Relaxed surfaces of ZnTi9Sc8N18 (R-3m)

Miller indices refer to the conventional cell with roughly a = 3.1 Å, c = 138.9 Å. A slab's termination, or an adsorbate's site, needn't be the most stable one. Unless it was free, the lattice is the bulk crystal's, which may come from another functional.

A (0001) slab (18 N, 8 Sc, 9 Ti and 1 Zn atoms), relaxed in r2SCAN with the first 28 atoms held:
36
Lattice="3.0706 0 0 -1.5353 2.6592 0 0 0 59.1994" pbc="T T F"
Sc 0 0 12.846
N 0 1.773 14.179
Ti 1.535 0.886 15.369
N 0 0 16.561
Sc 0 1.773 17.894
N 1.535 0.886 19.225
Ti 0 0 20.415
N 0 1.773 21.609
Sc 1.535 0.886 22.94
N 0 0 24.273
Ti 0 1.773 25.465
N 1.535 0.886 26.657
Sc 0 0 27.991
N 0 1.773 29.32
Ti 1.535 0.886 30.514
N 0 0 31.707
Sc 0 1.773 33.036
N 1.535 0.886 34.37
Ti 0 0 35.562
N 0 1.773 36.755
Sc 1.535 0.886 38.087
N 0 0 39.418
Ti 0 1.773 40.612
N 1.535 0.886 41.802
Sc 0 0 43.133
N 0 1.773 44.466
Ti 1.535 0.886 45.659
N 0 0 46.848
Zn 0 0 7.33
N 0 0 9.34
Ti 0 1.773 10.233
N 1.535 0.886 11.57
Sc 0 1.773 48.357
N 1.535 0.886 49.448
Ti 0 0 50.975
N 0 1.773 51.68
